Relaxed surfaces of CsUV3O11 (P-1)

Miller indices refer to the conventional cell with roughly a = 6.9 Å, b = 6.9 Å, c = 11.7 Å, alpha = 90.0°, beta = 81.6°, gamma = 120.0°. A slab's termination, or an adsorbate's site, needn't be the most stable one. Unless it was free, the lattice is the bulk crystal's, which may come from another functional.

A (001) slab (2 Cs, 22 O, 2 U and 6 V atoms), relaxed in r2SCAN:
32
Lattice="6.8257 0 0 -3.3657 5.944 0 0 0 28.0406" pbc="T T F"
O 3.461 2.961 8.184
O -1.622 5.932 8.524
V 3.439 2.978 9.745
U 1.708 0.005 10.278
O -0.398 1.233 10.313
O 3.843 1.245 10.344
O 1.726 2.479 10.304
O -1.682 3.479 10.339
O 3.026 4.715 10.297
O 0.444 4.723 10.399
V 5.127 0.011 10.825
V 0.024 2.967 10.826
O 1.657 0.031 12.079
O 5.181 0.032 12.427
O 0.027 2.911 12.428
Cs 3.483 2.961 13.277
Cs 0.152 0.915 14.763
O 3.607 0.964 15.613
O -1.546 3.844 15.613
O 1.977 3.845 15.962
V 3.61 0.909 17.215
V -1.492 3.865 17.215
O -0.175 5.097 17.642
O 5.316 0.397 17.701
O 1.909 1.396 17.737
O -0.208 2.631 17.696
O 4.032 2.642 17.728
O -2.757 5.104 17.743
U 1.926 3.871 17.763
V 0.195 0.898 18.295
O 1.891 3.888 19.517
O 0.174 0.915 19.857

A (3-11) slab (10 Cs, 110 O, 10 U and 30 V atoms), relaxed in r2SCAN with the first 60 atoms held:
160
Lattice="13.8138 0 0 4.3004 15.3103 0 0 0 27.2714" pbc="T T F"
O 3.725 7.788 11.749
O 8.778 0.247 11.822
O 6.403 7.322 11.78
U 10.278 1.24 11.876
O 11.764 2.2 11.936
V 5.089 8.625 11.85
V 14.343 3.758 12.03
O 1.913 4.569 12.041
O 7.364 10.023 11.974
O 4.509 10.38 11.968
V 8.698 10.868 12.006
Cs 11.722 12.672 12.101
O 7.692 5.325 12.246
O 15.78 14.502 12.332
O 10.962 8.249 12.69
O 0.936 2.116 12.776
Cs 15.02 10.079 12.92
O 6.716 2.872 12.981
V 8.099 3.682 12.992
V 4.231 11.882 13.016
O 5.565 12.728 13.048
O 10.678 5.24 13.086
U 12.164 6.201 13.145
O 8.42 12.371 13.053
O 2.226 0.119 13.242
O 13.664 7.193 13.199
V 7.839 14.126 13.171
O 9.203 14.963 13.272
O 9.66 10.346 13.516
O 13.514 4.247 13.608
O 5.469 8.63 13.663
O 9.323 2.532 13.755
O 16.757 12.759 14.029
O 14.08 13.225 13.999
O 5.319 5.684 14.072
U 6.819 6.677 14.126
V 15.444 14.062 14.1
O 13.418 0.15 14.224
O 10.563 0.507 14.218
O 8.305 7.637 14.186
V 0.939 0.995 14.256
V 10.884 9.196 14.28
O 12.267 10.006 14.29
Cs 3.963 2.799 14.351
O 4.233 10.762 14.495
O 8.021 4.629 14.582
O 7.503 13.686 14.939
O 11.291 7.553 15.026
Cs 7.261 0.206 15.17
O 3.257 8.309 15.231
V 4.64 9.12 15.242
V 10.285 2.009 15.265
O 14.474 2.498 15.303
O 11.62 2.855 15.298
O 7.22 10.678 15.336
V 13.894 4.253 15.421
U 8.705 11.638 15.395
O 10.205 12.631 15.449
O 1.444 5.09 15.522
O 12.581 5.556 15.492
O 10.648 0.553 7.376
O 5.704 8.805 7.384
O 1.152 4.08 8.014
O 12.843 2.024 8.169
O 8.894 12.526 8.234
O 8.155 2.823 8.518
Cs 12.647 14.297 8.48
O 1.861 1.556 8.553
Cs 5.02 1.966 8.555
O 12.904 5.949 8.608
V 11.413 1.13 8.658
V 14.467 2.69 8.664
O 8.01 9.702 8.66
V 6.518 8.687 8.75
U 9.713 10.767 8.892
O 11.303 11.657 9.034
O 7.454 14.803 9.006
O 10.79 8.91 9.07
O 10.657 4.56 9.225
O 6.801 7.065 9.185
O 16.631 12.858 9.183
O 10.33 2.091 9.601
V 9.074 3.605 9.588
Cs 15.658 6.726 9.578
O 5.554 12.044 9.59
U 4.032 11.148 9.745
V 8.501 13.701 9.685
O 8.124 5.047 9.783
V 12.013 5.453 9.827
O 16.414 10.063 9.769
O 9.928 14.469 9.871
O 15.754 15.224 9.939
O 5.382 9.171 10.016
O 14.437 2.756 10.433
O 8.662 11.937 10.552
O 14.417 12.871 10.641
V 15.891 13.518 10.651
O 4.795 15.023 10.665
U 1.978 0.671 10.836
V 7.699 6.47 10.769
O 11.579 6.848 10.777
O 8.97 7.412 10.838
V 11.252 8.698 10.794
O 12.7 9.36 10.901
O 3.418 1.723 11.046
O 10.093 10.085 11.074
O 13.055 4.819 11.171
O 8.875 3.126 11.321
O 7.568 14.114 11.345
O 17.025 12.365 11.541
O 1.958 0.513 15.731
O 15.715 14.074 15.926
O 10.108 9.751 15.95
O 5.928 8.059 16.1
O 8.89 2.793 16.197
O 15.565 11.155 16.226
O 6.284 3.517 16.371
O 10.013 5.465 16.433
U 17.005 12.207 16.436
V 7.731 4.179 16.477
O 7.404 6.03 16.494
V 11.284 6.408 16.503
O 4.566 0.007 16.631
O 4.674 13.165 16.606
V 7.392 14.67 16.621
O 10.321 0.941 16.72
O 4.546 10.121 16.839
O 13.601 3.706 17.256
O 7.529 12.964 17.332
V 6.97 7.425 17.444
O 13.355 13.719 17.4
U 1.137 1.729 17.527
O 2.569 2.814 17.502
O 10.859 7.83 17.489
V 14.783 14.487 17.586
O 13.43 0.833 17.682
Cs 3.325 6.151 17.693
V 9.909 9.273 17.684
O 8.654 10.787 17.671
O 8.327 8.318 18.046
O 2.352 0.02 18.088
O 12.182 5.813 18.087
O 7.68 1.221 18.237
O 8.193 3.968 18.201
O 15.83 13.385 18.265
U 9.27 2.111 18.38
V 12.465 4.19 18.521
O 10.973 3.175 18.611
V 4.516 10.188 18.607
V 7.571 11.748 18.613
O 6.079 6.928 18.663
Cs 13.963 10.912 18.717
O 3.308 11.321 18.719
O 10.828 10.055 18.753
Cs 10.636 13.891 18.791
O 10.089 0.351 19.038
O 6.14 10.854 19.102
O 4.017 8.798 19.257
O 13.279 4.073 19.888
O 8.335 12.325 19.895

A (1-20) slab (8 Cs, 88 O, 8 U and 24 V atoms), relaxed in r2SCAN with the first 48 atoms held:
128
Lattice="11.8884 0 0 2.067 11.7293 0 0 0 28.8952" pbc="T T F"
Cs 10.965 6.594 12.038
O 4.969 7.489 11.978
V 5.022 9.091 12.013
V 10.976 10.116 12.031
O 2.999 0.034 12.058
V 2.98 1.613 12.092
V 8.933 2.638 12.11
O 8.986 4.24 12.144
Cs 2.99 5.136 12.084
O 10.956 11.696 12.065
O 6.791 9.465 12.415
O 9.255 9.522 12.441
O 1.256 2.15 12.52
O 10.685 2.168 12.491
O 5.97 0.331 13.742
O 2.09 7.776 13.654
V 8.022 9.046 13.728
O 11.494 9.489 13.702
U 2.073 9.573 13.732
U 5.966 2.101 13.803
O 3.496 2.174 13.78
O 8.433 2.184 13.833
V 11.904 2.628 13.807
O 11.882 4.231 13.781
O 8.045 7.443 13.754
O 4.542 9.499 13.755
O 2.068 11.342 13.793
O 5.948 3.898 13.881
O 6.782 9.523 15.015
O 9.242 9.506 15.044
O 1.247 2.209 15.12
O 10.671 2.152 15.094
O 10.941 7.434 15.391
V 10.993 9.036 15.425
V 5.058 10.061 15.443
V 8.951 1.558 15.504
V 3.016 2.583 15.522
Cs 8.961 5.08 15.497
Cs 5.048 6.538 15.451
O 5.039 11.64 15.477
O 11.037 11.707 15.47
O 3.069 4.185 15.556
O 12.762 9.41 15.827
O 4.768 2.112 15.903
O 7.227 2.095 15.933
O 3.338 9.467 15.854
O 8.061 7.72 17.067
O 5.577 9.434 17.114
O 11.055 9.15 7.298
O 3.197 2.738 7.43
O 5.598 9.005 7.615
O 9.426 2.947 7.714
Cs 9.709 6.105 7.927
O 9.062 0.192 8.172
O 4.976 11.66 8.173
Cs 4.088 6.299 8.268
O 1.018 1.888 8.503
O 9.033 10.177 8.472
V 10.783 10.177 8.496
V 2.763 1.704 8.563
V 8.787 1.863 8.726
V 4.874 9.976 8.675
O 3.304 9.352 8.947
O 7.165 2.246 9.021
O 12.636 9.829 9.186
O 4.617 1.69 9.288
O 5.393 4.081 10.048
O 8.185 7.925 10.098
V 5.738 2.509 10.216
O 1.708 7.535 10.176
V 1.897 9.157 10.187
O 5.668 9.635 10.24
O 9.559 2.176 10.304
O 10.508 9.613 10.35
U 11.976 2.114 10.448
O 2.502 2.211 10.433
O 11.981 3.939 10.423
U 8.095 9.716 10.379
O 0.063 0.335 10.545
O 8.064 11.463 10.698
O 3.32 9.503 11.594
O 7.218 2.322 11.671
O 12.742 9.61 11.724
O 4.739 2.164 11.812
V 2.109 8.948 17.014
V 5.989 2.599 17.097
O 5.952 4.206 17.147
O 2.112 7.344 17.102
U 8.034 9.513 17.071
O 0.078 0.328 17.179
O 9.48 2.09 17.232
U 11.926 2.096 17.158
O 10.501 9.407 17.23
O 8.057 11.277 17.203
O 2.502 2.169 17.311
O 11.877 3.889 17.298
O 12.809 9.584 18.336
O 4.808 1.972 18.417
O 3.291 9.465 18.378
O 7.186 2.132 18.458
Cs 10.984 6.484 18.686
O 5.051 7.452 18.821
Cs 3.291 5.057 18.886
V 4.985 9.037 18.937
V 11.131 10.047 18.916
O 5.085 11.603 18.885
O 11.006 11.627 18.913
V 3.131 1.455 18.974
V 8.883 2.509 19.037
O 9.014 4.098 18.977
O 10.678 1.976 19.447
O 9.404 9.411 19.431
O 6.784 9.518 19.355
O 1.399 2.052 19.505
O 1.942 7.616 20.24
U 2.103 9.431 20.3
U 6.001 2.025 20.382
O 5.812 3.812 20.437
V 8.078 9.977 20.42
V 11.966 1.472 20.489
O 11.865 9.603 20.525
O 6.122 0.044 20.612
O 3.856 1.812 20.594
O 8.129 2.176 20.649
O 4.216 9.294 20.569
O 2.213 11.396 20.641
O 8.011 9.248 21.819
O 11.915 2.179 21.902

A (110) slab (8 Cs, 88 O, 8 U and 24 V atoms), relaxed in r2SCAN with the first 44 atoms held:
128
Lattice="11.8796 0 0 -0.8839 11.8772 0 0 0 29.7162" pbc="T T F"
V 3.532 10.215 12.734
O 0.058 10.69 12.657
O 6.991 10.65 12.684
U 9.463 10.719 12.659
O 3.566 8.626 12.947
O 9.496 8.95 12.982
O 1.38 5.087 13.361
O 7.31 5.411 13.397
V 7.344 3.822 13.609
U 1.413 3.318 13.685
O 10.817 3.348 13.687
O 3.884 3.387 13.66
O 7.367 1.178 13.995
O 1.438 1.574 13.984
O 2.294 10.8 13.982
O 4.77 10.842 13.96
V 6.481 11.498 14.266
V 0.531 10.469 14.431
O 0.475 8.886 14.678
O 10.665 11.006 14.738
Cs 6.43 8.014 14.782
O 8.19 10.982 14.76
Cs 10.355 6.563 14.935
O 6.121 3.572 14.979
O 8.596 3.596 14.956
O 4.43 5.692 15.039
V 4.375 4.108 15.285
V 10.305 3.079 15.45
O 4.352 1.127 15.732
O 10.302 1.522 15.721
O 2.612 3.777 15.735
O 0.136 3.735 15.756
O 5.968 11.23 16.029
U 3.493 11.259 16.031
V 9.442 10.755 16.107
O 1.022 11.191 16.057
O 9.476 9.166 16.319
O 3.526 9.49 16.355
O 7.29 5.628 16.734
O 1.34 5.951 16.769
O 9.794 3.927 17.032
V 1.374 4.362 16.982
O 4.848 3.888 17.059
U 7.323 3.858 17.057
O 9.709 2.847 7.572
O 4.541 4.762 8.26
O 9.458 9.383 8.284
O 6.11 2.562 8.373
O 10.453 0.325 8.558
Cs 9.443 6.133 8.594
V 4.569 3.232 8.725
V 10.506 2.122 8.756
O 0.212 2.74 8.847
O 2.848 2.638 8.919
O 4.526 0.164 9.119
O 5.793 10.048 9.272
O 1.235 10.45 9.263
V 9.495 10.614 9.311
U 3.529 10.304 9.444
O 3.352 8.523 9.648
O 1.589 4.781 9.922
V 1.584 3.189 10.04
O 7.408 4.563 10.06
O 9.715 2.693 10.221
U 7.286 2.792 10.372
O 4.911 3.261 10.452
O 10.764 10.373 10.506
O 8.207 10.535 10.472
O 1.451 0.766 10.603
O 7.237 1.034 10.612
V 0.647 11.061 10.77
V 6.436 9.966 10.878
Cs 4.72 6.18 11.136
O 6.59 8.402 11.195
O 2.291 10.521 11.431
O 4.748 10.472 11.406
O 0.17 3.035 11.498
O 2.645 2.992 11.585
O 10.399 5.109 11.601
Cs 0.836 7.495 11.648
V 10.4 3.53 11.919
V 4.348 2.596 12.132
O 10.348 0.585 12.342
O 4.402 1.021 12.277
O 8.583 3.218 12.342
O 6.119 3.146 12.433
O 10.667 11.431 17.284
O 1.388 1.679 17.44
O 7.322 2.115 17.374
O 8.203 11.36 17.374
V 1.442 0.105 17.585
V 6.386 11.048 17.797
Cs 4.07 7.082 18.068
O 6.387 9.469 18.115
O 2.26 11.586 18.131
O 4.736 11.542 18.219
O 0.158 4.106 18.31
O 2.615 4.057 18.286
O 10.195 6.176 18.521
Cs 0.186 8.398 18.58
V 10.35 4.612 18.838
V 4.259 3.517 18.946
O 10.432 1.666 19.104
O 4.339 1.935 19.113
O 8.578 4.042 19.245
O 6.021 4.204 19.21
O -0.005 11.317 19.264
U 9.499 11.786 19.344
O 7.954 0.007 19.495
O 9.378 10.014 19.656
V 3.322 11.389 19.676
O 3.317 9.797 19.794
O 1.554 6.055 20.069
U 1.377 4.273 20.272
V 7.29 3.964 20.405
O 10.993 4.53 20.444
O 3.671 4.128 20.453
O 1.264 2.536 20.597
O 2.942 0.062 20.798
O 4.694 11.837 20.869
V 7.163 0.578 20.96
V 0.337 11.345 20.991
Cs 7.342 8.445 21.122
O 7.216 2.376 21.158
O 11.559 0.139 21.344
O 7.328 5.194 21.433
O 0.365 9.816 21.457
O 7.077 11.73 22.145

A (111) slab (8 Cs, 88 O, 8 U and 24 V atoms), relaxed in r2SCAN with the first 46 atoms held:
128
Lattice="11.8796 0 0 5.0859 11.8281 0 0 0 29.4395" pbc="T T F"
O 15.388 10.638 12.21
V 10.305 0.379 12.394
V 4.375 1.412 12.529
O 4.43 3 12.744
O 12.016 0.92 12.874
O 2.612 0.967 12.866
Cs 10.355 3.865 12.893
Cs 6.43 5.3 13.16
O 4.77 8.245 13.179
O 14.173 8.198 13.188
O 12.355 6.165 13.309
V 12.411 7.753 13.524
V 6.481 8.786 13.659
O 6.484 10.356 13.844
O 12.434 10.738 13.946
O 8.19 8.15 13.986
O 10.665 8.18 13.971
O 4.848 0.695 14.167
U 7.323 0.667 14.156
O 9.794 0.741 14.152
V 1.374 1.172 14.228
O 7.29 2.456 14.351
O 1.34 2.756 14.477
O 9.476 5.966 14.963
O 3.526 6.266 15.089
V 9.442 7.549 15.212
O 5.968 8.026 15.273
O 12.901 7.981 15.288
U 3.493 8.054 15.283
O 12.03 0.542 15.469
O 2.626 0.571 15.454
O 15.348 9.811 15.494
O 9.418 10.194 15.596
V 9.421 11.763 15.78
V 10.284 0.968 15.915
O 10.34 2.557 16.131
O 6.046 0.477 16.261
O 8.522 0.523 16.252
Cs 4.386 3.421 16.279
Cs 12.34 4.856 16.546
O 8.203 7.754 16.574
O 10.679 7.801 16.565
O 6.385 5.721 16.695
V 6.441 7.309 16.911
V 12.391 8.343 17.045
O 12.393 9.912 17.23
O 9.478 8.522 7.312
O 3.707 1.853 8.115
O 3.333 7.146 8.428
O 5.791 8.673 8.473
O 9.575 11.065 8.46
O 13.13 9.162 8.578
U 15.413 8.919 8.724
V 9.496 9.312 8.683
O 11.953 1.6 8.76
O 15.561 10.678 8.884
V 4.522 0.887 9.105
Cs 4.848 4.496 9.193
O 6.094 1.514 9.346
O 8.733 1.406 9.378
V 10.425 2.065 9.36
O 10.382 3.672 9.51
O 10.779 8.755 9.756
O 8.196 8.881 9.761
Cs 12.495 5.795 9.928
O 6.578 6.619 9.992
V 6.434 8.217 10.009
V 12.54 9.337 10.19
O 12.458 10.908 10.472
O 6.351 11.282 10.48
O 3.717 1.113 10.665
V 7.463 1.568 10.655
O 4.747 8.566 10.655
O 14.181 8.624 10.688
U 1.313 1.196 10.776
O 10.829 1.445 10.958
O 1.403 2.972 11.009
O 7.456 3.134 10.974
O 3.546 6.348 11.613
O 9.451 6.728 11.693
V 3.532 7.93 11.883
O 11.929 8.419 11.877
O 7.009 8.52 11.916
U 9.455 8.508 11.944
O 8.583 0.948 12.025
O 6.06 1.04 11.973
O 9.478 10.271 12.128
O 6.424 10.278 17.311
O 14.112 7.773 17.414
U 1.361 0.214 17.495
O 3.807 0.201 17.524
O 4.756 7.681 17.466
O 10.767 0.303 17.562
V 7.284 0.792 17.556
O 1.365 1.993 17.747
O 7.27 2.374 17.827
O 9.413 5.749 18.431
O 3.36 5.587 18.465
O 11.866 7.277 18.482
U 9.503 7.525 18.663
O 8.515 0.097 18.752
O 6.069 0.155 18.785
V 3.353 7.154 18.785
O 7.099 7.608 18.774
O 9.55 9.267 18.96
O 15.323 9.642 18.968
V 15.241 11.212 19.249
V 4.382 0.504 19.43
O 4.237 2.102 19.447
Cs 10.2 2.926 19.512
O 7.705 11.669 19.679
O 5.123 11.795 19.683
O 12.313 5.049 19.929
V 12.271 6.656 20.08
O 4.721 7.207 20.094
O 13.963 7.315 20.061
Cs 5.968 4.225 20.247
V 6.294 7.834 20.334
O 12.22 9.871 20.556
O 10.743 7.122 20.68
U 12.368 11.63 20.716
V 6.406 11.238 20.757
O 14.651 11.388 20.862
O 5.025 0.048 20.967
O 7.483 1.575 21.012
O 6.327 9.484 20.98
O 7.108 6.869 21.324
O 1.338 0.199 22.127

A (010) slab (4 Cs, 44 O, 4 U and 12 V atoms), relaxed in r2SCAN with the first 26 atoms held:
64
Lattice="6.8777 0 0 -1.6999 11.7881 0 0 0 28.0463" pbc="T T F"
O -0.769 7.119 12.15
O 2.558 7.101 12.164
V -0.819 8.716 12.293
V 2.603 8.698 12.292
O -0.858 11.376 12.542
O 2.607 11.701 12.559
V 0.855 1.158 12.719
U 4.295 1.671 12.768
O 0.895 9.124 12.869
O 4.286 3.455 13
Cs 0.878 4.668 13.014
O 2.143 1.576 13.987
O 6.451 1.622 13.974
O -1.263 8.974 14.073
O 3.045 9.02 14.059
Cs 4.31 5.928 15.032
O 0.902 7.141 15.046
O 4.293 1.472 15.178
U 0.893 8.925 15.278
V 4.333 9.438 15.328
O 0.881 10.683 15.487
O 4.346 11.008 15.504
V 2.585 1.897 15.754
V 6.007 1.88 15.753
O 2.63 3.495 15.883
O 5.957 3.476 15.897
O 2.15 9.24 8.249
O -0.501 9.473 8.23
O 2.709 2.592 8.591
Cs 0.424 6.312 9.135
O 1.037 11.576 9.115
V 0.863 9.829 9.174
O 4.385 7.552 9.304
O 0.605 1.367 9.404
O 6.03 3.658 9.51
U 4.278 9.329 9.476
O 4.153 11.094 9.53
V 2.426 1.454 9.655
V 6.011 2.119 9.973
O 4.342 1.616 10.306
O -0.382 9.283 10.609
O 2.163 9.297 10.648
O 2.122 1.822 11.49
O 6.44 2.112 11.679
O 4.329 9.158 11.823
O 0.859 1.438 16.223
O 5.625 8.483 16.367
O 3.066 8.774 16.556
O 3.025 1.299 17.399
O 5.57 1.312 17.437
O 0.846 8.98 17.74
V -0.823 8.476 18.073
V 2.762 9.142 18.391
O -0.842 6.938 18.537
O -0.665 11.29 18.517
U 0.91 1.266 18.571
O 4.583 9.229 18.642
O 0.803 3.044 18.742
V 4.325 0.767 18.873
Cs 4.764 4.284 18.911
O 2.451 10.808 18.932
O 2.479 8.004 19.456
O 5.689 1.122 19.817
O 3.038 1.356 19.797

A (2-30) slab (10 Cs, 110 O, 10 U and 30 V atoms), relaxed in r2SCAN with the first 64 atoms held:
160
Lattice="11.91 0 0 -3.1448 17.8548 0 0 0 27.4964" pbc="T T F"
O 7.114 15.037 11.613
O 8.337 7.84 11.703
O 2.002 13.781 11.938
O 9.474 1.993 12.014
V 1.985 4.548 12.033
O 3.572 4.777 12.024
V 0.427 13.491 12.021
V 9.704 3.833 12.092
O -0.654 4.127 12.07
O 5.857 12.334 12.091
U 7.624 12.672 12.104
O 9.366 12.989 12.104
Cs 6.233 3.244 12.214
O 8.821 5.473 12.191
O 6.739 17.473 12.506
O 7.98 10.276 12.594
O 0.585 10.044 12.665
O 1.826 2.848 12.753
Cs 2.332 17.077 13.044
O -0.255 14.848 13.068
O 2.236 0.473 13.245
V 8.138 6.83 13.238
O -0.801 7.332 13.154
U 0.941 7.649 13.154
O 2.708 7.987 13.168
O 4.993 15.544 13.235
V 6.58 15.773 13.225
O -2.691 16.194 13.189
V -1.139 16.488 13.167
O 6.563 6.54 13.32
O 1.452 5.284 13.646
O 0.228 12.481 13.556
O 9.177 3.544 13.85
O 7.255 14.203 13.941
O 4.066 2.289 14.176
O 7.921 0.842 14.328
U 9.688 1.18 14.342
O 11.429 1.497 14.342
V 2.491 1.999 14.259
O 8.393 8.355 14.251
V 8.623 10.196 14.33
O -1.735 10.49 14.307
V 0.904 10.911 14.271
O 2.491 11.139 14.261
O 7.739 11.836 14.429
Cs 5.152 9.607 14.452
O 8.803 5.981 14.744
O 6.899 16.639 14.831
O -0.497 16.407 14.903
O 0.744 9.211 14.99
O 1.808 3.356 15.305
Cs 4.395 5.585 15.282
O -0.628 4.701 15.427
V 0.924 4.996 15.404
O -1.882 13.694 15.392
U -0.141 14.012 15.392
O 1.626 14.349 15.406
O 7.056 4.052 15.473
V 8.643 4.28 15.463
O 1.154 6.836 15.483
V 7.056 13.192 15.475
O 5.481 12.903 15.558
O 2.291 0.988 15.793
O 0.37 11.647 15.883
O 7.522 11.712 7.446
O 8.814 3.567 7.65
O 2.247 3.164 7.765
Cs 4.46 5.647 8.12
O 0.644 7.97 8.234
O -0.14 14.794 8.261
O -0.483 3.403 8.47
O -2.039 12.63 8.55
O 1.497 5.563 8.652
V 8.15 12.342 8.747
V 9.753 3.081 8.846
V 1.229 3.904 8.757
U -0.007 12.837 8.92
O 1.826 12.899 8.905
O 0.064 10.669 9.115
O -0.636 17.6 9.132
O 7.305 13.882 9.192
O 9.42 1.483 9.422
O 2.954 7.758 9.404
O 8.296 8.554 9.387
V 1.376 7.309 9.49
V -0.055 16.079 9.662
O 7.039 5.977 9.827
O 1.531 16.271 9.836
O 6.714 16.872 9.832
O -2.669 15.743 9.902
U 8.764 6.455 9.983
O 10.52 6.681 9.972
Cs 4.035 14.832 9.987
V 7.68 15.466 9.996
O 7.896 11.316 10.149
O 9.236 4.056 10.244
O 1.742 3.456 10.385
O -0.299 14.306 10.575
Cs 3.406 10.391 10.687
O 0.367 0.886 10.839
O 0.723 8.527 10.824
O 6.216 9.291 10.83
V 7.809 9.407 10.832
V -0.157 10.112 10.814
U 2.133 1.127 10.944
O 7.703 0.174 11.029
V 9.27 0.459 10.952
O -1.726 9.844 10.975
O 3.898 1.465 11.066
O 0.142 11.962 11.072
O 1.338 6.034 11.291
O -0.593 16.736 11.431
O 8.077 9.948 16.065
O 9.29 2.795 16.206
O 6.73 7.364 16.43
O 7.342 14.722 16.424
V 1.359 8.37 16.544
O 2.925 8.654 16.467
O -2.701 16.839 16.521
U 8.496 7.701 16.553
O 9.906 0.301 16.672
O 10.262 7.942 16.657
V 7.64 16.571 16.683
V -0.325 17.276 16.665
O 1.267 17.392 16.667
Cs 4.078 16.293 16.809
O 7.782 12.377 16.921
O 8.887 5.373 17.112
O 1.393 4.773 17.253
O -0.412 15.367 17.347
O 0.109 2.148 17.525
U 1.864 2.374 17.513
V -0.197 11.217 17.5
Cs 3.449 11.852 17.509
O -1.757 10.94 17.594
O 3.589 2.852 17.67
O 0.77 9.812 17.664
O 5.953 10.412 17.661
V 7.539 10.604 17.834
V 9.253 1.519 18.007
O 2.333 0.275 18.11
O 7.675 1.07 18.093
O 1.208 7.345 18.074
O 0.179 12.802 18.305
O 8.12 9.083 18.364
O 7.42 16.015 18.381
V 0.875 5.748 18.65
O 5.658 13.785 18.591
U 7.491 13.846 18.576
V 9.4 4.925 18.739
V -0.667 14.342 18.749
O 9.132 3.266 18.844
O -2.387 14.053 18.946
O -0.799 5.425 19.027
O 7.623 11.889 19.236
O 9.985 0.859 19.262
Cs 6.168 3.182 19.377
O 8.381 5.665 19.731
O 1.814 5.261 19.846
O -0.038 14.971 20.05
